Relaxed structures from a DFT study of the reaction GaCl(g) → GaCl* (adsorption of a growth species) on clean GaP(001)-2×4 with mixed dimers

They can include metastable forms, forms that only their symmetry keeps from distorting, and reference structures, such as a clean host or a free molecule. Many lattices were held, and may come from another functional. Learned potentials proposed many of the starting structures, and made any amorphous part.

A slab (1 Cl, 51 Ga, 24 H and 50 P atoms), relaxed in r2SCAN+rVV10 with the first 56 atoms held:
126
Lattice="15.3776 0 0 0 15.3776 0 0 0 25" pbc="T T F"
H 0.835 0 6
H 3.01 0 6
H 6.854 0 6
H 8.524 0 6
H 10.698 0 6
H 14.543 0 6
H 3.01 3.844 6
H 4.679 3.844 6
H 6.854 3.844 6
H 10.698 3.844 6
H 12.368 3.844 6
H 14.543 3.844 6
H 0.835 7.689 6
H 3.01 7.689 6
H 6.854 7.689 6
H 8.524 7.689 6
H 10.698 7.689 6
H 14.543 7.689 6
H 3.01 11.533 6
H 4.679 11.533 6
H 6.854 11.533 6
H 10.698 11.533 6
H 12.368 11.533 6
H 14.543 11.533 6
P 1.922 0 6.929
P 5.767 0 6.929
P 9.611 0 6.929
P 13.455 0 6.929
P 1.922 3.844 6.929
P 5.767 3.844 6.929
P 9.611 3.844 6.929
P 13.455 3.844 6.929
P 1.922 7.689 6.929
P 5.767 7.689 6.929
P 9.611 7.689 6.929
P 13.455 7.689 6.929
P 1.922 11.533 6.929
P 5.767 11.533 6.929
P 9.611 11.533 6.929
P 13.455 11.533 6.929
Ga 1.922 1.922 8.288
Ga 5.767 1.922 8.288
Ga 9.611 1.922 8.288
Ga 13.455 1.922 8.288
Ga 1.922 5.767 8.288
Ga 5.767 5.767 8.288
Ga 9.611 5.767 8.288
Ga 13.455 5.767 8.288
Ga 1.922 9.611 8.288
Ga 5.767 9.611 8.288
Ga 9.611 9.611 8.288
Ga 13.455 9.611 8.288
Ga 1.922 13.455 8.288
Ga 5.767 13.455 8.288
Ga 9.611 13.455 8.288
Ga 13.455 13.455 8.288
P 3.845 1.875 9.607
P 11.556 1.945 9.629
P 7.708 1.972 9.628
P 3.847 5.751 9.621
P 7.708 5.751 9.623
P 11.553 5.789 9.633
P 3.853 9.587 9.624
P 11.561 9.608 9.628
P 7.704 9.667 9.636
P 3.857 13.43 9.635
P 7.703 13.382 9.625
P 11.568 13.512 9.609
P 0.014 1.957 9.726
P 0.016 5.712 9.715
P 0.021 9.643 9.716
P 0.027 13.448 9.713
Ga 3.918 7.668 10.943
Ga 7.734 7.713 10.939
Ga 11.555 11.578 10.941
Ga 7.741 15.357 10.884
Ga 11.661 0.041 10.96
Ga 3.877 3.793 10.963
Ga 7.766 3.873 11.02
Ga 11.501 3.868 11.018
Ga 11.609 7.697 10.977
Ga 3.961 11.496 11.02
Ga 3.909 15.351 10.951
Ga 0.045 0.016 11.118
Ga 0.027 7.666 11.061
Ga 7.772 11.525 11.086
Ga 0.121 11.559 11.132
Ga 0.039 3.832 11.196
P 5.839 15.282 12.226
P 9.683 15.369 12.191
P 5.826 3.797 12.313
P 5.819 7.606 12.259
P 9.66 7.758 12.278
P 2.009 7.668 12.444
P 9.702 11.604 12.379
P 13.481 11.608 12.441
P 2.06 0.013 12.501
P 2.049 3.776 12.549
P 9.597 3.935 12.453
P 13.489 7.664 12.507
P 2.071 11.521 12.543
P 5.871 11.455 12.469
P 13.463 0.072 12.552
P 13.362 3.853 12.551
Ga 12.534 9.647 13.316
Ga 3.056 5.75 13.36
Ga 3.083 9.549 13.428
Ga 3.129 13.476 13.423
Ga 12.4 13.521 13.418
Ga 3.245 1.873 13.53
Ga 12.305 5.81 13.501
Ga 5.928 1.807 13.601
Ga 9.541 1.864 13.621
Ga 12.232 1.928 13.56
Ga 5.535 5.691 13.725
Ga 10.106 9.657 13.661
Ga 5.595 9.412 13.764
Ga 5.643 13.454 13.812
Ga 9.887 13.543 13.782
Ga 9.723 5.945 13.855
Ga 7.755 14.466 14.734
Ga 7.462 6.683 14.878
P 7.733 1.434 15.116
Ga 8.75 9.611 15.634
P 6.641 8.736 15.776
Cl 9.584 10.22 17.551

A slab (1 Cl, 51 Ga, 24 H and 50 P atoms), relaxed in r2SCAN+rVV10 with the first 56 atoms held:
126
Lattice="15.3776 0 0 0 15.3776 0 0 0 25" pbc="T T F"
H 0.835 0 6
H 3.01 0 6
H 6.854 0 6
H 8.524 0 6
H 10.698 0 6
H 14.543 0 6
H 3.01 3.844 6
H 4.679 3.844 6
H 6.854 3.844 6
H 10.698 3.844 6
H 12.368 3.844 6
H 14.543 3.844 6
H 0.835 7.689 6
H 3.01 7.689 6
H 6.854 7.689 6
H 8.524 7.689 6
H 10.698 7.689 6
H 14.543 7.689 6
H 3.01 11.533 6
H 4.679 11.533 6
H 6.854 11.533 6
H 10.698 11.533 6
H 12.368 11.533 6
H 14.543 11.533 6
P 1.922 0 6.929
P 5.767 0 6.929
P 9.611 0 6.929
P 13.455 0 6.929
P 1.922 3.844 6.929
P 5.767 3.844 6.929
P 9.611 3.844 6.929
P 13.455 3.844 6.929
P 1.922 7.689 6.929
P 5.767 7.689 6.929
P 9.611 7.689 6.929
P 13.455 7.689 6.929
P 1.922 11.533 6.929
P 5.767 11.533 6.929
P 9.611 11.533 6.929
P 13.455 11.533 6.929
Ga 1.922 1.922 8.288
Ga 5.767 1.922 8.288
Ga 9.611 1.922 8.288
Ga 13.455 1.922 8.288
Ga 1.922 5.767 8.288
Ga 5.767 5.767 8.288
Ga 9.611 5.767 8.288
Ga 13.455 5.767 8.288
Ga 1.922 9.611 8.288
Ga 5.767 9.611 8.288
Ga 9.611 9.611 8.288
Ga 13.455 9.611 8.288
Ga 1.922 13.455 8.288
Ga 5.767 13.455 8.288
Ga 9.611 13.455 8.288
Ga 13.455 13.455 8.288
P 3.851 1.921 9.618
P 11.56 1.907 9.617
P 7.703 1.98 9.63
P 7.704 5.718 9.606
P 3.85 5.763 9.622
P 11.564 5.77 9.631
P 3.853 9.612 9.611
P 11.566 9.599 9.624
P 7.705 9.661 9.631
P 7.703 13.411 9.604
P 3.85 13.468 9.629
P 11.56 13.464 9.629
P 0.018 1.959 9.73
P 0.019 5.721 9.733
P 0.017 9.658 9.72
P 0.018 13.431 9.738
Ga 3.943 7.693 10.909
Ga 7.736 7.675 10.89
Ga 7.73 15.372 10.888
Ga 3.902 0.015 10.952
Ga 11.659 0.007 10.961
Ga 3.902 3.837 11.012
Ga 11.528 3.826 10.992
Ga 7.745 3.869 11.045
Ga 11.666 7.69 10.955
Ga 3.91 11.529 10.991
Ga 11.532 11.525 10.993
Ga 7.765 11.554 11.03
Ga 0.038 0.015 11.124
Ga 0.049 7.694 11.07
Ga 0.087 3.833 11.212
Ga 0.077 11.538 11.193
P 5.826 7.633 12.241
P 9.691 7.641 12.191
P 5.83 15.342 12.23
P 9.676 15.333 12.187
P 5.837 3.893 12.392
P 9.627 3.876 12.405
P 2.087 7.73 12.428
P 5.85 11.575 12.375
P 9.631 11.564 12.412
P 2.054 0.05 12.506
P 13.393 3.811 12.528
P 13.4 11.508 12.531
P 13.452 0.039 12.56
P 2.095 3.828 12.565
P 13.489 7.718 12.584
P 2.08 11.518 12.57
Ga 12.37 5.77 13.42
Ga 3.097 13.503 13.407
Ga 12.38 13.479 13.414
Ga 9.538 1.835 13.606
Ga 3.23 1.919 13.557
Ga 5.912 1.861 13.627
Ga 12.232 1.911 13.561
Ga 5.997 9.544 13.588
Ga 9.544 9.518 13.605
Ga 3.279 9.616 13.554
Ga 12.241 9.604 13.564
Ga 2.927 5.802 13.655
Ga 5.488 5.826 13.829
Ga 9.84 5.836 13.808
Ga 5.607 13.52 13.809
Ga 9.865 13.529 13.802
Ga 0.463 8.23 14.519
Ga 7.666 6.753 14.719
Ga 7.734 14.482 14.732
P 7.737 1.445 15.117
P 7.755 9.111 15.113
Cl 1.382 6.055 15.451

A slab (1 Cl, 51 Ga, 24 H and 50 P atoms), relaxed in r2SCAN+rVV10 with the first 56 atoms held:
126
Lattice="15.3776 0 0 0 15.3776 0 0 0 25" pbc="T T F"
H 0.835 0 6
H 3.01 0 6
H 6.854 0 6
H 8.524 0 6
H 10.698 0 6
H 14.543 0 6
H 3.01 3.844 6
H 4.679 3.844 6
H 6.854 3.844 6
H 10.698 3.844 6
H 12.368 3.844 6
H 14.543 3.844 6
H 0.835 7.689 6
H 3.01 7.689 6
H 6.854 7.689 6
H 8.524 7.689 6
H 10.698 7.689 6
H 14.543 7.689 6
H 3.01 11.533 6
H 4.679 11.533 6
H 6.854 11.533 6
H 10.698 11.533 6
H 12.368 11.533 6
H 14.543 11.533 6
P 1.922 0 6.929
P 5.767 0 6.929
P 9.611 0 6.929
P 13.455 0 6.929
P 1.922 3.844 6.929
P 5.767 3.844 6.929
P 9.611 3.844 6.929
P 13.455 3.844 6.929
P 1.922 7.689 6.929
P 5.767 7.689 6.929
P 9.611 7.689 6.929
P 13.455 7.689 6.929
P 1.922 11.533 6.929
P 5.767 11.533 6.929
P 9.611 11.533 6.929
P 13.455 11.533 6.929
Ga 1.922 1.922 8.288
Ga 5.767 1.922 8.288
Ga 9.611 1.922 8.288
Ga 13.455 1.922 8.288
Ga 1.922 5.767 8.288
Ga 5.767 5.767 8.288
Ga 9.611 5.767 8.288
Ga 13.455 5.767 8.288
Ga 1.922 9.611 8.288
Ga 5.767 9.611 8.288
Ga 9.611 9.611 8.288
Ga 13.455 9.611 8.288
Ga 1.922 13.455 8.288
Ga 5.767 13.455 8.288
Ga 9.611 13.455 8.288
Ga 13.455 13.455 8.288
P 3.85 1.909 9.618
P 11.559 1.916 9.617
P 7.707 1.979 9.63
P 7.706 5.72 9.606
P 3.849 5.766 9.631
P 11.56 5.765 9.622
P 3.846 9.597 9.626
P 11.558 9.608 9.612
P 7.707 9.661 9.632
P 7.705 13.411 9.605
P 3.852 13.458 9.63
P 11.562 13.471 9.628
P 0.023 1.959 9.73
P 0.022 5.722 9.733
P 0.023 9.656 9.722
P 0.022 13.43 9.738
Ga 7.734 7.676 10.892
Ga 11.615 7.691 10.919
Ga 7.745 15.372 10.888
Ga 3.912 0.003 10.954
Ga 11.664 0.015 10.956
Ga 3.914 3.825 10.998
Ga 11.541 3.836 11.002
Ga 7.782 3.869 11.04
Ga 3.908 7.685 10.954
Ga 3.913 11.52 11.001
Ga 11.531 11.53 10.983
Ga 7.763 11.555 11.032
Ga 0.047 0.013 11.121
Ga 0.042 7.694 11.076
Ga 0.074 3.834 11.212
Ga 0.082 11.537 11.193
P 5.829 7.639 12.24
P 9.684 7.636 12.205
P 5.842 15.334 12.229
P 9.688 15.34 12.189
P 5.861 3.874 12.37
P 9.648 3.894 12.419
P 5.855 11.563 12.383
P 9.636 11.575 12.408
P 2.063 0.038 12.507
P 13.389 3.822 12.511
P 2.036 7.709 12.536
P 13.431 7.724 12.483
P 13.402 11.513 12.521
P 13.463 0.042 12.554
P 2.092 3.813 12.58
P 2.082 11.506 12.581
Ga 3.141 5.775 13.431
Ga 3.111 13.491 13.411
Ga 12.395 13.486 13.405
Ga 12.224 9.621 13.543
Ga 9.582 1.845 13.611
Ga 3.259 1.895 13.556
Ga 5.952 1.853 13.617
Ga 12.269 1.923 13.552
Ga 12.559 5.774 13.649
Ga 5.953 9.536 13.621
Ga 9.519 9.53 13.59
Ga 3.249 9.589 13.565
Ga 5.67 5.811 13.819
Ga 10.003 5.841 13.817
Ga 5.626 13.513 13.811
Ga 9.887 13.537 13.803
Ga 15.072 8.11 14.581
Ga 7.836 6.757 14.728
Ga 7.755 14.482 14.732
P 7.766 1.446 15.113
P 7.756 9.114 15.117
Cl 14.093 5.951 15.469

A slab (1 Cl, 51 Ga, 24 H and 50 P atoms), relaxed in r2SCAN+rVV10 with the first 56 atoms held:
126
Lattice="15.3776 0 0 0 15.3776 0 0 0 25" pbc="T T F"
H 0.835 0 6
H 3.01 0 6
H 6.854 0 6
H 8.524 0 6
H 10.698 0 6
H 14.543 0 6
H 3.01 3.844 6
H 4.679 3.844 6
H 6.854 3.844 6
H 10.698 3.844 6
H 12.368 3.844 6
H 14.543 3.844 6
H 0.835 7.689 6
H 3.01 7.689 6
H 6.854 7.689 6
H 8.524 7.689 6
H 10.698 7.689 6
H 14.543 7.689 6
H 3.01 11.533 6
H 4.679 11.533 6
H 6.854 11.533 6
H 10.698 11.533 6
H 12.368 11.533 6
H 14.543 11.533 6
P 1.922 0 6.929
P 5.767 0 6.929
P 9.611 0 6.929
P 13.455 0 6.929
P 1.922 3.844 6.929
P 5.767 3.844 6.929
P 9.611 3.844 6.929
P 13.455 3.844 6.929
P 1.922 7.689 6.929
P 5.767 7.689 6.929
P 9.611 7.689 6.929
P 13.455 7.689 6.929
P 1.922 11.533 6.929
P 5.767 11.533 6.929
P 9.611 11.533 6.929
P 13.455 11.533 6.929
Ga 1.922 1.922 8.288
Ga 5.767 1.922 8.288
Ga 9.611 1.922 8.288
Ga 13.455 1.922 8.288
Ga 1.922 5.767 8.288
Ga 5.767 5.767 8.288
Ga 9.611 5.767 8.288
Ga 13.455 5.767 8.288
Ga 1.922 9.611 8.288
Ga 5.767 9.611 8.288
Ga 9.611 9.611 8.288
Ga 13.455 9.611 8.288
Ga 1.922 13.455 8.288
Ga 5.767 13.455 8.288
Ga 9.611 13.455 8.288
Ga 13.455 13.455 8.288
P 3.85 1.913 9.617
P 11.563 1.904 9.615
P 7.705 1.97 9.62
P 7.705 5.726 9.598
P 3.85 5.786 9.625
P 11.561 5.786 9.624
P 3.848 9.609 9.62
P 11.559 9.594 9.624
P 7.706 9.66 9.63
P 7.704 13.399 9.603
P 3.854 13.457 9.633
P 11.561 13.455 9.629
P 0.021 1.959 9.728
P 0.019 5.742 9.739
P 0.019 9.646 9.732
P 0.021 13.425 9.74
Ga 7.729 7.676 10.896
Ga 7.737 15.362 10.874
Ga 3.912 0.004 10.95
Ga 3.91 3.845 10.978
Ga 11.543 3.839 10.964
Ga 7.764 3.865 11.009
Ga 3.895 7.707 10.956
Ga 11.65 7.695 10.972
Ga 3.918 11.521 11.011
Ga 7.764 11.547 11.038
Ga 11.526 11.515 10.999
Ga 11.668 15.375 10.951
Ga 0.051 0.01 11.115
Ga 0.04 7.7 11.131
Ga 0.085 3.845 11.189
Ga 0.082 11.53 11.199
P 9.669 7.648 12.205
P 5.824 7.658 12.22
P 5.847 15.346 12.225
P 9.681 15.324 12.169
P 5.857 3.896 12.345
P 9.641 3.877 12.365
P 5.864 11.561 12.398
P 9.626 11.553 12.426
P 2.062 0.038 12.505
P 13.401 3.824 12.514
P 2.055 7.725 12.515
P 13.397 11.498 12.534
P 13.464 0.028 12.553
P 2.089 3.832 12.567
P 13.449 7.72 12.565
P 2.087 11.503 12.587
Ga 3.136 5.806 13.42
Ga 12.363 5.782 13.418
Ga 3.106 13.488 13.411
Ga 12.389 13.468 13.41
Ga 3.249 1.912 13.51
Ga 12.263 1.913 13.501
Ga 9.607 1.838 13.564
Ga 5.923 1.883 13.589
Ga 5.972 9.526 13.639
Ga 9.541 9.511 13.644
Ga 3.26 9.576 13.57
Ga 12.234 9.591 13.565
Ga 5.66 5.837 13.771
Ga 9.811 5.832 13.775
Ga 5.621 13.528 13.804
Ga 9.878 13.534 13.793
Ga 7.755 14.508 14.735
Ga 7.659 6.71 14.988
P 7.776 1.517 15.076
P 7.757 9.109 15.169
Ga 9.384 4.226 16.055
Cl 7.78 5.762 17.163

A slab (1 Cl, 51 Ga, 24 H and 50 P atoms), relaxed in r2SCAN+rVV10 with the first 56 atoms held:
126
Lattice="15.3776 0 0 0 15.3776 0 0 0 25" pbc="T T F"
H 0.835 0 6
H 3.01 0 6
H 6.854 0 6
H 8.524 0 6
H 10.698 0 6
H 14.543 0 6
H 3.01 3.844 6
H 4.679 3.844 6
H 6.854 3.844 6
H 10.698 3.844 6
H 12.368 3.844 6
H 14.543 3.844 6
H 0.835 7.689 6
H 3.01 7.689 6
H 6.854 7.689 6
H 8.524 7.689 6
H 10.698 7.689 6
H 14.543 7.689 6
H 3.01 11.533 6
H 4.679 11.533 6
H 6.854 11.533 6
H 10.698 11.533 6
H 12.368 11.533 6
H 14.543 11.533 6
P 1.922 0 6.929
P 5.767 0 6.929
P 9.611 0 6.929
P 13.455 0 6.929
P 1.922 3.844 6.929
P 5.767 3.844 6.929
P 9.611 3.844 6.929
P 13.455 3.844 6.929
P 1.922 7.689 6.929
P 5.767 7.689 6.929
P 9.611 7.689 6.929
P 13.455 7.689 6.929
P 1.922 11.533 6.929
P 5.767 11.533 6.929
P 9.611 11.533 6.929
P 13.455 11.533 6.929
Ga 1.922 1.922 8.288
Ga 5.767 1.922 8.288
Ga 9.611 1.922 8.288
Ga 13.455 1.922 8.288
Ga 1.922 5.767 8.288
Ga 5.767 5.767 8.288
Ga 9.611 5.767 8.288
Ga 13.455 5.767 8.288
Ga 1.922 9.611 8.288
Ga 5.767 9.611 8.288
Ga 9.611 9.611 8.288
Ga 13.455 9.611 8.288
Ga 1.922 13.455 8.288
Ga 5.767 13.455 8.288
Ga 9.611 13.455 8.288
Ga 13.455 13.455 8.288
P 3.849 1.902 9.618
P 11.561 1.913 9.619
P 7.705 1.971 9.627
P 7.704 5.721 9.604
P 3.85 5.759 9.62
P 11.563 5.782 9.636
P 3.849 9.608 9.614
P 11.563 9.609 9.618
P 7.705 9.664 9.629
P 7.704 13.405 9.603
P 3.852 13.455 9.621
P 11.56 13.468 9.63
P 0.019 1.954 9.729
P 0.019 5.725 9.729
P 0.02 9.653 9.729
P 0.02 13.424 9.739
Ga 3.949 7.689 10.912
Ga 7.726 7.68 10.889
Ga 3.908 15.369 10.95
Ga 7.733 15.362 10.887
Ga 11.661 0.01 10.96
Ga 3.912 3.821 10.988
Ga 11.529 3.835 10.993
Ga 7.764 3.863 11.027
Ga 11.66 7.712 10.956
Ga 3.911 11.525 11.001
Ga 11.532 11.528 10.995
Ga 7.748 11.554 11.039
Ga 0.037 0.007 11.122
Ga 0.037 7.689 11.083
Ga 0.076 3.836 11.193
Ga 0.082 11.535 11.207
P 5.827 7.648 12.237
P 9.682 7.654 12.19
P 5.835 15.321 12.229
P 9.679 15.337 12.186
P 5.852 3.861 12.369
P 9.627 3.879 12.411
P 5.842 11.547 12.378
P 9.626 11.571 12.406
P 2.057 0.023 12.5
P 13.397 3.815 12.531
P 2.082 7.707 12.453
P 13.397 11.504 12.531
P 13.454 0.04 12.561
P 2.08 3.8 12.571
P 13.479 7.734 12.578
P 2.098 11.498 12.557
Ga 3.141 5.759 13.398
Ga 12.38 5.784 13.412
Ga 3.098 13.471 13.413
Ga 12.383 13.474 13.41
Ga 3.247 1.874 13.535
Ga 5.926 1.839 13.616
Ga 9.538 1.834 13.609
Ga 12.234 1.909 13.56
Ga 9.461 9.533 13.594
Ga 12.217 9.614 13.584
Ga 5.756 9.534 13.655
Ga 3.105 9.595 13.732
Ga 5.646 5.805 13.794
Ga 9.859 5.846 13.797
Ga 5.612 13.487 13.803
Ga 9.869 13.532 13.801
Ga 0.458 7.369 14.599
Ga 7.734 6.811 14.73
Ga 7.73 14.469 14.727
P 7.737 1.437 15.118
P 7.672 9.14 15.102
Cl 1.552 9.406 15.559

A slab (1 Cl, 51 Ga, 24 H and 50 P atoms), relaxed in r2SCAN+rVV10 with the first 56 atoms held:
126
Lattice="15.3776 0 0 0 15.3776 0 0 0 25" pbc="T T F"
H 0.835 0 6
H 3.01 0 6
H 6.854 0 6
H 8.524 0 6
H 10.698 0 6
H 14.543 0 6
H 3.01 3.844 6
H 4.679 3.844 6
H 6.854 3.844 6
H 10.698 3.844 6
H 12.368 3.844 6
H 14.543 3.844 6
H 0.835 7.689 6
H 3.01 7.689 6
H 6.854 7.689 6
H 8.524 7.689 6
H 10.698 7.689 6
H 14.543 7.689 6
H 3.01 11.533 6
H 4.679 11.533 6
H 6.854 11.533 6
H 10.698 11.533 6
H 12.368 11.533 6
H 14.543 11.533 6
P 1.922 0 6.929
P 5.767 0 6.929
P 9.611 0 6.929
P 13.455 0 6.929
P 1.922 3.844 6.929
P 5.767 3.844 6.929
P 9.611 3.844 6.929
P 13.455 3.844 6.929
P 1.922 7.689 6.929
P 5.767 7.689 6.929
P 9.611 7.689 6.929
P 13.455 7.689 6.929
P 1.922 11.533 6.929
P 5.767 11.533 6.929
P 9.611 11.533 6.929
P 13.455 11.533 6.929
Ga 1.922 1.922 8.288
Ga 5.767 1.922 8.288
Ga 9.611 1.922 8.288
Ga 13.455 1.922 8.288
Ga 1.922 5.767 8.288
Ga 5.767 5.767 8.288
Ga 9.611 5.767 8.288
Ga 13.455 5.767 8.288
Ga 1.922 9.611 8.288
Ga 5.767 9.611 8.288
Ga 9.611 9.611 8.288
Ga 13.455 9.611 8.288
Ga 1.922 13.455 8.288
Ga 5.767 13.455 8.288
Ga 9.611 13.455 8.288
Ga 13.455 13.455 8.288
P 3.848 1.907 9.62
P 11.561 1.9 9.616
P 7.706 1.976 9.629
P 7.705 5.719 9.605
P 3.848 5.767 9.637
P 11.561 5.78 9.626
P 3.85 9.598 9.621
P 11.562 9.598 9.618
P 7.705 9.664 9.628
P 7.705 13.414 9.603
P 3.852 13.462 9.629
P 11.56 13.462 9.62
P 0.02 1.946 9.729
P 0.021 5.75 9.732
P 0.022 9.649 9.729
P 0.021 13.429 9.74
Ga 7.736 7.679 10.885
Ga 7.756 15.371 10.895
Ga 3.908 0.004 10.959
Ga 3.913 3.819 11
Ga 11.481 3.83 10.963
Ga 7.772 3.865 11.036
Ga 3.905 7.692 10.958
Ga 11.662 7.698 10.958
Ga 3.915 11.523 10.995
Ga 11.535 11.526 10.982
Ga 7.77 11.559 11.028
Ga 11.666 15.373 10.957
Ga 0.046 0.002 11.14
Ga 0.048 7.706 11.121
Ga 0.084 3.847 11.16
Ga 0.082 11.533 11.195
P 5.837 7.646 12.231
P 9.681 7.647 12.187
P 5.844 15.338 12.228
P 9.697 15.341 12.188
P 5.856 3.877 12.386
P 9.636 3.863 12.423
P 5.861 11.571 12.372
P 9.638 11.567 12.402
P 2.066 0.035 12.514
P 13.446 0.037 12.534
P 13.376 3.831 12.49
P 2.055 7.73 12.515
P 13.401 11.506 12.523
P 2.065 3.801 12.605
P 13.464 7.742 12.557
P 2.09 11.511 12.578
Ga 3.096 5.8 13.416
Ga 12.359 5.83 13.408
Ga 3.127 13.489 13.415
Ga 12.407 13.482 13.409
Ga 3.294 1.866 13.588
Ga 6.043 1.851 13.611
Ga 5.94 9.549 13.614
Ga 9.552 9.528 13.602
Ga 3.252 9.596 13.555
Ga 12.241 9.61 13.555
Ga 9.737 1.823 13.651
Ga 12.386 1.888 13.733
Ga 5.609 5.824 13.812
Ga 9.844 5.834 13.793
Ga 5.645 13.515 13.81
Ga 9.902 13.528 13.79
Ga 14.993 4.139 14.655
Ga 7.729 6.798 14.735
Ga 7.787 14.483 14.723
P 7.837 1.442 15.109
P 7.749 9.139 15.115
Cl 13.931 2.083 15.572

A slab (1 Cl, 51 Ga, 24 H and 50 P atoms), relaxed in r2SCAN+rVV10 with the first 56 atoms held:
126
Lattice="15.3776 0 0 0 15.3776 0 0 0 25" pbc="T T F"
H 0.835 0 6
H 3.01 0 6
H 6.854 0 6
H 8.524 0 6
H 10.698 0 6
H 14.543 0 6
H 3.01 3.844 6
H 4.679 3.844 6
H 6.854 3.844 6
H 10.698 3.844 6
H 12.368 3.844 6
H 14.543 3.844 6
H 0.835 7.689 6
H 3.01 7.689 6
H 6.854 7.689 6
H 8.524 7.689 6
H 10.698 7.689 6
H 14.543 7.689 6
H 3.01 11.533 6
H 4.679 11.533 6
H 6.854 11.533 6
H 10.698 11.533 6
H 12.368 11.533 6
H 14.543 11.533 6
P 1.922 0 6.929
P 5.767 0 6.929
P 9.611 0 6.929
P 13.455 0 6.929
P 1.922 3.844 6.929
P 5.767 3.844 6.929
P 9.611 3.844 6.929
P 13.455 3.844 6.929
P 1.922 7.689 6.929
P 5.767 7.689 6.929
P 9.611 7.689 6.929
P 13.455 7.689 6.929
P 1.922 11.533 6.929
P 5.767 11.533 6.929
P 9.611 11.533 6.929
P 13.455 11.533 6.929
Ga 1.922 1.922 8.288
Ga 5.767 1.922 8.288
Ga 9.611 1.922 8.288
Ga 13.455 1.922 8.288
Ga 1.922 5.767 8.288
Ga 5.767 5.767 8.288
Ga 9.611 5.767 8.288
Ga 13.455 5.767 8.288
Ga 1.922 9.611 8.288
Ga 5.767 9.611 8.288
Ga 9.611 9.611 8.288
Ga 13.455 9.611 8.288
Ga 1.922 13.455 8.288
Ga 5.767 13.455 8.288
Ga 9.611 13.455 8.288
Ga 13.455 13.455 8.288
P 3.852 1.911 9.625
P 11.559 1.913 9.623
P 7.705 1.965 9.625
P 7.705 5.718 9.6
P 3.853 5.774 9.628
P 11.559 5.781 9.629
P 3.849 9.592 9.617
P 11.561 9.594 9.618
P 7.705 9.658 9.625
P 7.704 13.412 9.594
P 3.849 13.464 9.621
P 11.563 13.472 9.622
P 0.02 1.959 9.732
P 0.02 5.739 9.742
P 0.02 9.64 9.733
P 0.02 13.427 9.738
Ga 7.736 7.672 10.89
Ga 7.737 15.36 10.887
Ga 3.914 -0.001 10.955
Ga 11.659 0.006 10.96
Ga 3.915 3.839 10.995
Ga 11.529 3.843 10.988
Ga 7.766 3.857 11.017
Ga 3.912 7.689 10.963
Ga 11.655 7.695 10.967
Ga 3.9 11.521 10.973
Ga 11.538 11.528 10.968
Ga 7.763 11.557 11.012
Ga 0.044 0.011 11.119
Ga 0.045 7.694 11.136
Ga 0.08 3.844 11.2
Ga 0.079 11.53 11.189
P 5.845 7.645 12.238
P 9.671 7.652 12.196
P 5.843 15.313 12.234
P 9.677 15.321 12.189
P 5.843 11.572 12.334
P 5.868 3.876 12.37
P 9.62 3.878 12.405
P 9.64 11.579 12.368
P 2.061 0.03 12.507
P 13.388 3.829 12.532
P 2.068 7.709 12.518
P 13.399 11.502 12.516
P 13.459 0.031 12.559
P 2.095 3.829 12.581
P 13.449 7.713 12.566
P 2.082 11.5 12.566
Ga 3.169 5.796 13.439
Ga 12.332 5.79 13.435
Ga 3.103 13.474 13.406
Ga 12.391 13.466 13.407
Ga 3.244 1.899 13.517
Ga 12.249 1.911 13.521
Ga 3.258 9.58 13.526
Ga 12.235 9.595 13.521
Ga 5.911 1.837 13.605
Ga 9.58 1.821 13.6
Ga 5.939 9.568 13.583
Ga 9.557 9.558 13.578
Ga 5.726 5.831 13.814
Ga 9.779 5.855 13.804
Ga 5.607 13.472 13.804
Ga 9.887 13.505 13.793
Ga 7.745 14.39 14.725
P 7.748 1.377 15.096
Ga 7.76 6.996 15.053
P 7.752 9.349 15.113
Ga 7.764 4.31 15.516
Cl 7.754 6.278 17.268
